Relaxed point defects in Y2Se3 (Pnma)

Each is one defect in a periodic cell, named by the atoms that it adds and removes. Nearby atoms may have rearranged, and its site needn't be the most stable one. Unless it was free, the lattice is the bulk crystal's, which may come from another functional.

One Se vacancy (Se35Y24, charge +2), relaxed in r2SCAN+rVV10:
59
Lattice="0 0 10.9489 11.0923 0 0 0 12.022 0" pbc="T T T"
Se 9.74 2.989 0.623
Se 9.764 7.011 0.617
Se 9.738 11.032 0.623
Se 5.956 2.927 1.374
Se 6.039 7.014 1.372
Se 5.955 11.102 1.375
Y 0.137 4.999 2.048
Y 0.139 9.026 2.048
Se 3.05 4.943 2.063
Se 3.047 9.081 2.064
Y 11.001 1.001 2.164
Se 8.589 4.985 3.316
Se 8.587 9.053 3.317
Se 8.556 1.008 3.39
Y 5.66 4.993 3.39
Y 5.66 9.03 3.39
Y 5.796 1 3.503
Se 0.589 2.958 4.092
Se 0.525 7.011 4.089
Se 0.589 11.063 4.091
Se 4.165 2.918 4.791
Se 4.195 7.014 4.809
Se 4.164 11.11 4.792
Y 8.958 7.014 5.41
Y 8.986 3.027 5.482
Y 2.134 5.026 5.537
Y 2.134 8.999 5.537
Y 8.985 11 5.481
Y 2.116 1.001 5.703
Se 6.853 4.999 6.036
Se 6.852 9.024 6.037
Se 6.929 1.001 6.123
Se 10.6 4.992 6.861
Se 10.6 9.039 6.86
Se 10.608 1.005 6.962
Y 5.415 7.016 7.448
Y 5.447 3.007 7.466
Y 5.447 11.024 7.467
Se 2.515 7.009 7.629
Se 2.542 3.024 7.714
Se 2.542 10.991 7.715
Se 8.073 3.037 8.789
Se 8.046 7.014 8.795
Se 8.071 10.992 8.79
Y 10.913 7.015 8.885
Y 10.968 3.011 8.963
Y 10.965 11.016 8.962
Se 5.051 1.002 9.505
Se 5.095 5.052 9.507
Se 5.096 8.974 9.508
Se 1.282 5.049 10.33
Se 1.282 8.984 10.329
Y 3.455 3.161 10.731
Y 3.454 10.868 10.731
Se 1.532 1.005 10.757
Y 7.651 1.002 10.846
Y 7.683 5.017 10.926
Y 3.4 7.015 10.945
Y 7.684 9.006 10.927

One Y vacancy (Se36Y23, charge -3), relaxed in r2SCAN+rVV10:
59
Lattice="0 0 10.9489 11.0923 0 0 0 12.022 0" pbc="T T T"
Y 3.407 7.015 0.008
Y 7.787 1.001 0.075
Y 3.37 2.941 0.076
Y 3.369 11.088 0.078
Se 9.764 3.038 0.61
Se 9.797 7.015 0.623
Se 9.761 10.989 0.611
Se 6.064 3.037 1.365
Se 6.069 7.016 1.363
Se 6.062 10.995 1.365
Y 0.134 4.918 2.05
Se 3.056 5.024 2.126
Se 3.056 9.004 2.128
Y 0.135 9.115 2.052
Se 3.129 1.003 2.15
Se 8.537 1.012 3.296
Se 8.582 5.042 3.347
Y 5.707 1.002 3.413
Y 5.69 5.01 3.41
Y 5.692 9.017 3.411
Se 8.583 9.001 3.351
Se 0.507 3.037 4.1
Se 0.495 7.016 4.084
Se 0.506 10.992 4.101
Se 4.244 3.023 4.854
Se 4.222 7.018 4.868
Se 4.245 11.009 4.855
Y 2.082 1.005 5.324
Y 8.975 2.981 5.399
Y 8.973 11.053 5.398
Y 2.099 4.98 5.483
Y 8.957 7.015 5.485
Y 2.098 9.053 5.485
Se 6.843 1.002 6.097
Se 6.857 5.004 6.084
Se 6.858 9.019 6.085
Se 10.584 1.007 6.834
Se 10.569 5.015 6.892
Se 10.566 9.018 6.893
Y 5.388 2.992 7.528
Y 5.395 7.016 7.533
Y 5.389 11.04 7.527
Se 2.496 2.983 7.57
Se 2.5 7.01 7.616
Se 2.497 11.038 7.575
Se 8.038 2.98 8.798
Se 8.054 7.014 8.8
Se 8.04 11.051 8.793
Y 10.958 2.975 8.946
Y 10.956 7.016 8.915
Y 10.96 11.055 8.944
Se 5.064 1.002 9.594
Se 5.036 4.997 9.566
Se 5.035 9.032 9.564
Se 1.307 1.005 10.327
Se 1.333 5.008 10.331
Se 1.334 9.027 10.333
Y 7.736 4.977 10.91
Y 7.737 9.052 10.907

One Y vacancy (Se36Y23, charge -2, atomic moments summing to 0.7 μB), relaxed in r2SCAN+rVV10:
59
Lattice="0 0 10.9489 11.0923 0 0 0 12.022 0" pbc="T T T"
Y 3.411 7.017 0.012
Y 7.789 1.002 0.062
Y 3.407 2.986 0.067
Y 3.407 11.049 0.062
Se 9.792 3.016 0.61
Se 9.803 7.018 0.626
Se 9.789 11.019 0.608
Se 6.072 3.022 1.381
Se 6.073 7.014 1.363
Se 6.074 11.007 1.38
Se 3.04 1.004 2.104
Y 0.135 4.925 2.052
Se 3.057 5.023 2.128
Se 3.059 9.007 2.127
Y 0.136 9.115 2.054
Se 8.526 1.014 3.311
Se 8.58 5.039 3.348
Se 8.583 9.008 3.346
Y 5.705 1.001 3.414
Y 5.687 5.015 3.416
Y 5.69 9.011 3.413
Se 0.5 3.038 4.109
Se 0.491 7.014 4.086
Se 0.501 10.99 4.112
Se 4.212 3.01 4.838
Se 4.213 11.019 4.84
Se 4.219 7.016 4.868
Y 2.056 1.005 5.332
Y 8.972 2.989 5.406
Y 8.973 11.045 5.406
Y 2.086 4.991 5.49
Y 8.948 7.018 5.482
Y 2.091 9.039 5.492
Se 6.842 1.002 6.105
Se 6.849 4.997 6.086
Se 6.851 9.026 6.084
Se 10.582 1.007 6.863
Se 10.565 5.021 6.89
Se 10.567 9.012 6.891
Y 5.391 2.992 7.524
Y 5.402 7.015 7.525
Y 5.392 11.04 7.524
Se 2.497 2.952 7.589
Se 2.507 7.008 7.625
Se 2.497 11.064 7.589
Se 8.036 2.981 8.8
Se 8.057 7.009 8.802
Se 8.037 11.042 8.795
Y 10.925 3.011 8.933
Y 10.958 7.016 8.919
Y 10.928 11.019 8.932
Se 5.074 1.004 9.598
Se 5.049 5.003 9.566
Se 5.05 9.024 9.566
Se 1.382 1.007 10.273
Se 1.339 5.001 10.33
Se 1.338 9.033 10.331
Y 7.742 4.977 10.915
Y 7.747 9.051 10.909

One interstitial Se atom (Se37Y24, charge -2), loosely relaxed in r2SCAN+rVV10:
61
Lattice="0 0 10.9489 11.0923 0 0 0 12.022 0" pbc="T T T"
Y 3.682 3.017 0.117
Y 3.409 7.048 0.122
Y 3.408 10.988 0.134
Se 9.695 7.046 0.578
Se 9.692 10.978 0.577
Se 9.426 2.999 0.659
Se 1.218 3.003 0.903
Se 6.134 3.001 1.445
Se 6.109 7.028 1.363
Se 6.104 11.001 1.368
Y 0.099 9.014 2.025
Y 0.037 0.957 2.054
Y 0.034 5.049 2.05
Se 3.163 0.854 2.215
Se 3.166 5.153 2.202
Se 3.019 9.01 2.224
Y 5.709 0.984 3.434
Se 8.592 0.998 3.433
Y 5.71 5.022 3.427
Se 8.594 5.02 3.432
Y 5.737 9.01 3.414
Se 8.602 9.015 3.384
Se 0.484 7.008 4.071
Se 0.483 11.013 4.068
Se 0.456 3.002 4.198
Se 4.229 3.007 4.864
Se 4.283 7.021 4.85
Se 4.284 11 4.852
Y 2.193 9.012 5.351
Y 2.131 0.998 5.461
Y 2.129 5.006 5.47
Y 8.943 6.995 5.509
Y 8.941 11.038 5.506
Y 8.966 3.006 5.611
Se 6.827 0.99 6.108
Se 6.83 5.014 6.104
Se 6.854 9.013 6.083
Se 10.606 9.018 6.761
Se 10.613 1.004 6.927
Se 10.615 5.005 6.933
Y 5.395 3.005 7.512
Y 5.361 7.035 7.504
Se 2.484 7.087 7.477
Se 2.474 10.946 7.467
Y 5.356 11 7.507
Se 2.524 3 7.642
Se 8.097 3.006 8.709
Se 8.025 7.038 8.733
Se 8.024 10.994 8.727
Y 10.921 7.099 8.833
Y 10.915 10.938 8.831
Y 0.042 3.002 9.216
Se 5.02 0.972 9.539
Se 5.028 5.04 9.537
Se 5.007 9.017 9.563
Se 1.348 0.598 10.225
Se 1.353 5.403 10.215
Se 1.336 9.018 10.355
Y 7.641 0.987 10.8
Y 7.644 5.015 10.805
Y 7.664 9.015 10.869

One interstitial Se atom (Se37Y24, charge -1, atomic moments summing to 0.7 μB), loosely relaxed in r2SCAN+rVV10:
61
Lattice="0 0 10.9489 11.0923 0 0 0 12.022 0" pbc="T T T"
Y 3.404 7.032 0.036
Y 3.403 10.998 0.038
Se 9.609 3.003 0.593
Se 9.74 7.041 0.589
Se 9.737 10.985 0.585
Se 6.046 3.005 1.345
Se 6.103 7.033 1.333
Se 6.106 10.997 1.332
Se 1.509 3.005 1.497
Y 0.132 9.013 2.04
Y 0.032 0.933 2.111
Y 0.025 5.071 2.11
Se 3.156 0.691 2.195
Se 3.16 5.317 2.191
Se 3.033 9.013 2.155
Y 5.687 0.975 3.393
Se 8.561 1.014 3.382
Y 5.686 5.029 3.394
Se 8.558 5.006 3.384
Y 5.709 9.013 3.388
Se 8.599 9.022 3.36
Se 0.475 7.036 4.116
Se 0.472 10.988 4.114
Se 0.402 3.003 4.323
Se 4.192 3.005 4.797
Se 4.257 7.037 4.869
Se 4.258 10.988 4.866
Y 2.167 9.014 5.442
Y 2.129 0.979 5.487
Y 2.128 5.026 5.494
Y 8.936 7.011 5.492
Y 8.935 11.024 5.49
Y 8.9 3.006 5.569
Se 6.819 0.98 6.073
Se 6.821 5.025 6.074
Se 6.863 9.013 6.064
Se 10.594 9.016 6.829
Se 10.588 0.992 6.905
Se 10.586 5.02 6.904
Y 5.396 3.005 7.456
Y 5.387 7.042 7.506
Y 5.385 10.994 7.503
Se 2.529 2.996 7.629
Se 2.502 7.051 7.561
Se 2.499 10.978 7.557
Se 8.065 3.005 8.707
Se 8.056 7.02 8.749
Se 8.053 11.009 8.747
Y 10.952 7.046 8.884
Y 10.95 10.981 8.876
Y 10.994 3.004 8.973
Se 5.057 0.964 9.505
Se 5.061 5.042 9.504
Se 5.034 9.016 9.548
Se 1.314 0.85 10.277
Se 1.321 5.151 10.265
Se 1.32 9.016 10.337
Y 7.67 0.999 10.846
Y 3.537 3.008 10.797
Y 7.669 5.007 10.848
Y 7.69 9.014 10.865

One interstitial Y atom (Se36Y25, charge +3), loosely relaxed in r2SCAN+rVV10:
61
Lattice="0 0 10.9489 11.0923 0 0 0 12.022 0" pbc="T T T"
Y 7.69 0.969 0.003
Y 7.688 5.036 0.002
Se 9.768 7.04 0.62
Se 9.767 10.982 0.621
Se 9.749 2.999 0.664
Se 6.057 7.026 1.354
Se 6.056 11.006 1.353
Se 5.838 3.005 1.469
Se 3.051 0.658 1.94
Se 3.05 5.351 1.949
Y 0.075 0.911 1.994
Y 0.071 5.091 1.995
Se 3.078 9.016 2.036
Y 0.178 9.012 2.076
Y 3.085 3.002 2.903
Se 8.645 1.026 3.321
Se 8.643 4.989 3.32
Se 8.602 9.017 3.307
Y 5.679 9.014 3.393
Y 5.865 0.867 3.458
Y 5.862 5.138 3.458
Se 0.629 3 4.081
Se 0.56 6.993 4.12
Se 0.561 11.029 4.117
Se 4.226 6.994 4.864
Se 4.225 11.042 4.863
Se 4.41 3.009 5.073
Y 9.007 7.044 5.428
Y 9.007 10.983 5.426
Y 8.96 3.003 5.457
Y 2.161 9.014 5.512
Y 2.106 0.871 5.771
Y 2.111 5.133 5.771
Se 6.903 9.015 6.046
Se 6.95 0.992 6.102
Se 6.95 5.014 6.103
Se 10.613 9.016 6.848
Se 10.571 1.019 6.865
Se 10.574 4.988 6.864
Y 5.481 7.03 7.476
Y 5.481 11.005 7.476
Y 5.599 3.006 7.63
Se 2.551 2.998 7.68
Se 2.552 7.079 7.718
Se 2.552 10.938 7.718
Se 8.065 7.004 8.816
Se 8.064 11.027 8.818
Se 8.086 3.005 8.877
Y 10.911 3.004 8.93
Y 10.906 7.019 8.9
Y 10.905 11.008 8.902
Se 5.096 0.969 9.536
Se 5.095 5.038 9.538
Se 5.132 9.012 9.507
Se 1.271 0.995 10.3
Se 1.272 5.015 10.304
Se 1.248 9.016 10.33
Y 3.355 3.002 10.502
Y 3.396 7.117 10.753
Y 3.397 10.906 10.751
Y 7.714 9.014 10.936

Se in place of one Y atom (Se37Y23, charge +1), relaxed in r2SCAN+rVV10:
60
Lattice="0 0 10.9489 11.0923 0 0 0 12.022 0" pbc="T T T"
Y 7.666 1.003 0.041
Y 3.418 7.012 0.014
Y 3.428 2.973 0.094
Y 3.429 11.054 0.092
Se 9.819 7.013 0.558
Se 9.748 3.007 0.657
Se 9.746 11.016 0.66
Se 6.036 7.016 1.336
Se 6.043 3.011 1.394
Se 6.044 11.016 1.394
Y 0.142 5.005 2.02
Y 0.139 9.027 2.027
Y 0.174 1.005 2.112
Se 3.071 1 2.118
Se 3.031 5.025 2.139
Se 3.028 9.002 2.138
Se 8.562 1.005 3.276
Se 8.579 5.072 3.269
Se 8.576 8.963 3.27
Y 5.701 5.011 3.429
Y 5.69 9.019 3.428
Y 5.616 1.005 3.483
Se 0.513 3.012 4.079
Se 0.496 7.011 4.06
Se 0.507 11.007 4.084
Se 4.253 7.015 4.837
Se 4.264 3.059 4.898
Se 4.248 10.98 4.908
Y 8.98 3.077 5.292
Y 8.976 10.948 5.301
Y 2.151 5.005 5.357
Y 8.969 7.015 5.449
Y 2.147 9.011 5.362
Se 6.975 0.998 6.081
Se 6.92 5.023 6.077
Se 6.911 9.001 6.074
Se 1.863 0.985 6.229
Se 10.6 4.989 6.833
Se 10.601 9.037 6.838
Se 10.545 0.996 6.893
Y 5.502 2.994 7.484
Se 2.509 7.005 7.54
Y 5.415 7.013 7.496
Y 5.497 11.031 7.487
Se 2.4 2.942 7.622
Se 2.39 11.065 7.638
Se 8.056 2.981 8.826
Se 8.045 7.009 8.806
Y 10.965 7.008 8.838
Se 8.05 11.043 8.829
Y 10.873 3.044 9.002
Y 10.865 10.972 9.005
Se 5.014 1 9.517
Se 4.998 4.968 9.507
Se 4.999 9.053 9.508
Se 1.273 1.001 10.346
Se 1.361 4.982 10.267
Se 1.362 9.037 10.264
Y 7.678 5.015 10.928
Y 7.676 9.005 10.926

Se in place of one Y atom (Se37Y23, charge -1), loosely relaxed in r2SCAN+rVV10:
60
Lattice="0 0 10.9489 11.0923 0 0 0 12.022 0" pbc="T T T"
Y 7.688 9.009 0
Y 7.691 0.994 0.064
Se 9.765 2.985 0.621
Se 9.805 7.001 0.579
Se 9.764 11.019 0.618
Se 6.03 7.002 1.34
Se 6.029 3.008 1.396
Se 6.028 11.002 1.399
Se 3.082 0.989 2.048
Y 0.146 4.977 2.024
Y 0.141 9.032 2.02
Y 0.198 0.991 2.149
Se 3.039 5.034 2.074
Se 3.029 8.979 2.074
Se 8.552 1 3.259
Se 8.563 5.045 3.275
Se 8.563 8.973 3.273
Y 5.596 0.994 3.438
Y 5.698 5.016 3.418
Y 5.694 8.979 3.41
Se 0.517 3.034 4.051
Se 0.509 7.005 4.067
Se 0.519 10.964 4.053
Se 4.203 3.089 4.837
Se 4.221 7.004 4.843
Se 4.206 10.92 4.84
Y 9.002 2.988 5.355
Y 2.114 4.976 5.404
Y 8.953 7.005 5.425
Y 2.113 9.026 5.409
Y 9.003 11.021 5.353
Se 6.896 0.991 6.038
Se 6.897 4.99 6.077
Se 6.899 9.016 6.072
Se 3.035 0.98 6.493
Se 10.589 4.979 6.831
Se 10.588 9.031 6.832
Se 10.529 0.995 6.861
Y 5.401 2.925 7.483
Y 5.428 7.009 7.497
Y 5.404 11.087 7.481
Se 2.499 6.994 7.567
Se 2.503 3.017 7.808
Se 2.494 10.986 7.817
Se 8.052 7.006 8.812
Y 10.808 2.945 8.888
Se 7.976 2.997 8.858
Y 10.941 7.003 8.857
Se 7.973 11.012 8.857
Y 10.803 11.066 8.888
Se 5.052 5.002 9.533
Se 5.06 9.009 9.531
Se 5.08 0.995 9.609
Se 1.297 9.045 10.242
Se 1.296 4.968 10.254
Se 1.243 0.997 10.36
Y 3.394 2.983 10.935
Y 7.69 4.999 10.947
Y 3.394 7.008 10.897
Y 3.396 11.029 10.93

Y in place of one Se atom (Se35Y25, charge +3, atomic moments summing to 1.1 μB), relaxed in r2SCAN+rVV10:
60
Lattice="0 0 10.9489 11.0923 0 0 0 12.022 0" pbc="T T T"
Y 7.78 1.005 0.058
Y 3.398 3.177 0.438
Y 3.389 10.847 0.474
Se 9.78 3.008 0.606
Se 9.761 7.012 0.582
Se 9.772 11.013 0.607
Se 6.027 7.017 1.343
Se 6.071 2.961 1.358
Se 6.067 11.072 1.355
Y 0.095 5.033 2.02
Y 0.086 8.992 2.022
Y 0.038 1.003 2.135
Se 2.974 1.007 2.306
Se 3.005 5.152 2.289
Se 3.002 8.867 2.297
Se 8.561 1.008 3.315
Se 8.587 5.01 3.293
Se 8.585 9.027 3.295
Y 5.743 5.025 3.414
Y 5.747 8.998 3.42
Y 5.71 1.005 3.46
Se 0.503 3.038 4.071
Se 0.471 7.005 4.069
Se 0.504 10.981 4.067
Se 4.279 3.047 4.835
Se 4.278 10.982 4.819
Se 4.319 7.011 4.906
Y 2.164 0.997 5.24
Y 8.99 3.013 5.424
Y 2.168 5.086 5.372
Y 9 7.009 5.427
Y 2.168 8.926 5.369
Y 8.995 11.016 5.42
Se 6.923 1.004 6.085
Se 6.94 5.065 6.067
Se 6.947 8.95 6.065
Se 10.643 1.005 6.842
Se 10.616 5.001 6.854
Se 10.609 9.02 6.852
Y 5.579 3.125 7.402
Se 2.467 10.897 7.434
Y 5.591 10.911 7.374
Se 2.493 3.105 7.467
Se 2.513 7.006 7.588
Y 5.414 7.022 7.579
Y 3.216 0.974 8.741
Se 8.013 2.948 8.84
Se 8.046 7.018 8.804
Se 8.013 11.084 8.834
Y 10.892 3.028 8.89
Y 10.973 7.013 8.891
Y 10.884 10.991 8.887
Se 5.001 4.932 9.577
Se 4.988 9.122 9.58
Se 1.341 4.985 10.339
Se 1.343 9.049 10.345
Se 1.249 0.993 10.472
Y 7.673 5.023 10.908
Y 3.395 7.016 10.935
Y 7.668 9.007 10.906

Y in place of one Se atom (Se35Y25, charge +5), loosely relaxed in r2SCAN+rVV10:
60
Lattice="0 0 10.9489 11.0923 0 0 0 12.022 0" pbc="T T T"
Se 1.906 1.098 0.397
Se 9.767 11.017 0.543
Se 9.717 2.911 0.592
Se 9.753 7.005 0.602
Se 6.023 6.954 1.338
Se 5.726 2.778 1.449
Se 5.999 11.05 1.376
Y 0.033 4.998 1.992
Se 3.041 5.017 1.959
Y 0.145 8.994 2.039
Se 3.049 9.01 2.049
Y 10.861 0.872 2.176
Y 2.996 2.473 2.604
Se 8.585 4.903 3.28
Se 8.578 9.032 3.266
Y 5.75 5.006 3.391
Y 5.639 8.967 3.351
Se 8.564 1.031 3.46
Y 5.921 0.829 3.582
Se 0.651 2.899 4.057
Se 0.535 6.948 4.063
Se 0.579 11.03 4.104
Se 4.173 6.937 4.776
Se 4.102 11.1 4.754
Se 4.269 2.872 4.925
Y 8.955 7.001 5.347
Y 8.936 3.013 5.538
Y 2.121 8.957 5.513
Y 8.977 10.943 5.462
Y 2.1 5.063 5.644
Y 2.057 0.857 5.862
Se 6.874 4.991 6.024
Se 6.835 9.018 5.982
Se 6.961 0.948 6.188
Se 10.574 4.986 6.832
Se 10.589 8.973 6.797
Se 10.566 0.987 6.995
Y 5.444 7.031 7.391
Y 5.418 10.982 7.446
Y 5.561 2.984 7.501
Se 2.498 2.982 7.7
Se 2.533 7.024 7.657
Se 2.51 10.961 7.808
Se 8.074 3.039 8.772
Se 8.062 7.007 8.765
Se 8.026 10.936 8.761
Y 10.871 10.878 8.85
Y 10.896 3.071 8.906
Y 10.898 7.021 8.871
Se 5.04 0.974 9.449
Se 5.179 5.106 9.457
Se 5.121 8.958 9.484
Y 3.458 3.238 10.348
Se 1.247 5.051 10.297
Se 1.265 8.996 10.328
Y 7.619 0.944 10.781
Y 3.393 7.075 10.808
Y 3.507 10.815 10.787
Y 7.714 5.044 10.882
Y 7.683 8.976 10.922

Y in place of one Se atom (Se35Y25, charge +4, atomic moments summing to 0.5 μB), loosely relaxed in r2SCAN+rVV10:
60
Lattice="0 0 10.9489 11.0923 0 0 0 12.022 0" pbc="T T T"
Y 7.758 1.003 0.031
Y 3.38 3.24 0.503
Y 3.385 10.782 0.513
Se 9.777 2.983 0.598
Se 9.755 7.011 0.583
Se 9.773 11.039 0.6
Se 6.049 2.953 1.343
Se 6.025 7.012 1.328
Se 6.052 11.07 1.349
Y 0.069 5.03 2.016
Y 0.07 8.994 2.016
Y 0.017 1.001 2.142
Se 3.004 1.001 2.27
Se 3.007 5.191 2.295
Se 3.004 8.829 2.302
Se 8.59 4.994 3.296
Se 8.587 9.04 3.297
Se 8.559 1.009 3.354
Y 5.758 5.038 3.414
Y 5.757 8.983 3.419
Y 5.716 1.001 3.463
Se 0.496 3.041 4.062
Se 0.469 7.008 4.059
Se 0.496 10.98 4.061
Se 4.279 3.052 4.824
Se 4.28 10.973 4.83
Se 4.319 7.008 4.916
Y 2.151 1 5.205
Y 8.996 3.01 5.442
Y 2.159 5.091 5.368
Y 9.012 7.012 5.418
Y 2.16 8.927 5.366
Y 8.997 11.018 5.438
Se 6.869 1 6.116
Se 6.954 5.079 6.063
Se 6.956 8.946 6.068
Se 10.651 1.007 6.856
Se 10.622 5.008 6.853
Se 10.618 9.021 6.853
Y 5.6 3.175 7.388
Se 2.48 10.933 7.445
Y 5.602 10.852 7.393
Se 2.501 3.087 7.454
Se 2.516 7.015 7.59
Y 5.413 7.015 7.591
Y 3.255 0.992 8.745
Se 8.018 2.951 8.822
Se 8.047 7.015 8.8
Se 8.014 11.081 8.825
Y 10.885 3.043 8.883
Y 10.972 7.014 8.896
Y 10.881 10.981 8.883
Se 4.985 4.91 9.578
Se 4.982 9.118 9.582
Se 1.341 4.975 10.342
Se 1.343 9.059 10.344
Se 1.309 1.003 10.472
Y 7.669 5.021 10.895
Y 3.39 7.013 10.911
Y 7.668 9.004 10.899
